Relaxed surfaces of ZrHf3Al2Nb2 (Pmmm)

Miller indices refer to the conventional cell with roughly a = 4.5 Å, b = 4.5 Å, c = 7.6 Å. A slab's termination, or an adsorbate's site, needn't be the most stable one. Unless it was free, the lattice is the bulk crystal's, which may come from another functional.

A (001) slab (8 Al, 12 Hf, 8 Nb and 4 Zr atoms, net moment 1.9 μB), relaxed in r2SCAN with the first 16 atoms held:
32
Lattice="4.4729 0 0 0 8.8518 0 0 0 28.7479" pbc="T T F"
Al 0 0 11.406
Nb 2.236 2.213 11.411
Al 0 4.426 11.406
Nb 2.236 6.639 11.411
Zr 2.236 0 13.386
Hf 0 2.213 13.386
Zr 2.236 4.426 13.386
Hf 0 6.639 13.386
Al 0 0 15.367
Nb 2.236 2.213 15.361
Al 0 4.426 15.367
Nb 2.236 6.639 15.361
Hf 2.236 0 17.317
Hf 0 2.213 17.317
Hf 2.236 4.426 17.317
Hf 0 6.639 17.317
Al 0 0 7.586
Nb 2.236 2.213 7.579
Al 0 4.426 7.586
Nb 2.236 6.639 7.579
Hf 2.236 0 9.444
Hf 0 2.213 9.437
Hf 2.236 4.426 9.444
Hf 0 6.639 9.437
Al 0 0.001 19.277
Nb 2.236 2.213 19.285
Al 0 4.425 19.277
Nb 2.236 6.639 19.286
Zr 2.236 0 21.143
Hf 0 2.213 21.093
Zr 2.236 4.426 21.143
Hf 0 6.639 21.09

A (112) slab (20 Al, 30 Hf, 20 Nb and 10 Zr atoms), relaxed in r2SCAN:
80
Lattice="11.8387 0 0 5.2203 10.7041 0 0 0 24.8433" pbc="T T F"
Al 2.042 1.335 7.461
Hf 10.904 1.3 7.542
Al 7.976 1.361 7.469
Zr 3.256 4.044 7.507
Al 4.667 6.713 7.469
Hf 7.595 6.652 7.542
Al 10.572 6.687 7.461
Zr 11.785 9.396 7.507
Hf 4.974 1.31 7.575
Hf 9.193 4.031 7.561
Hf 13.504 6.662 7.575
Hf 5.884 9.383 7.561
Nb 12.24 4.056 7.74
Nb 8.931 9.408 7.74
Nb 6.325 4.052 7.761
Nb 14.854 9.404 7.761
Nb 9.591 2.343 9.884
Nb 3.625 2.365 9.877
Al 7.901 5.045 9.947
Nb 6.282 7.695 9.884
Nb 12.154 7.717 9.877
Al 16.431 10.397 9.947
Zr 6.599 2.352 9.993
Hf 12.513 2.363 9.958
Hf 4.932 5.019 9.989
Hf 10.851 5.04 9.968
Al 13.801 5.029 9.961
Hf 9.204 7.715 9.958
Zr 15.128 7.704 9.993
Hf 7.542 10.392 9.968
Al 10.492 10.381 9.961
Hf 13.462 10.371 9.989
Nb 1.029 0.784 12.387
Hf 4.008 0.766 12.422
Zr 9.928 0.766 12.422
Hf 2.354 3.442 12.422
Al 5.301 3.429 12.44
Hf 8.273 3.442 12.422
Al 11.245 3.455 12.403
Zr 6.618 6.118 12.422
Nb 9.558 6.136 12.387
Hf 12.538 6.118 12.422
Hf 4.964 8.794 12.422
Al 7.936 8.807 12.403
Hf 10.883 8.794 12.422
Al 13.83 8.781 12.44
Nb 6.988 0.747 12.457
Nb 3.679 6.099 12.457
Hf 5.695 1.843 14.875
Al 8.645 1.838 14.896
Al 2.745 1.854 14.883
Hf 11.614 1.864 14.854
Hf 4.033 4.521 14.885
Zr 9.947 4.531 14.851
Al 5.336 7.19 14.896
Hf 8.305 7.216 14.854
Al 11.275 7.207 14.883
Hf 14.224 7.195 14.875
Zr 6.638 9.883 14.851
Hf 12.562 9.873 14.885
Nb 6.955 4.54 14.959
Nb 12.921 4.518 14.966
Nb 9.612 9.871 14.966
Nb 15.484 9.892 14.959
Nb 4.306 2.827 17.104
Nb 10.221 2.832 17.082
Nb 6.912 8.184 17.082
Nb 12.836 8.179 17.104
Hf 3.042 0.222 17.269
Hf 8.951 0.231 17.301
Zr 1.451 2.839 17.336
Hf 7.353 2.853 17.282
Hf 5.642 5.583 17.301
Hf 11.572 5.574 17.269
Hf 4.043 8.205 17.282
Zr 9.981 8.191 17.336
Al 5.974 0.196 17.382
Al 11.879 0.171 17.374
Al 8.57 5.523 17.374
Al 14.504 5.548 17.382
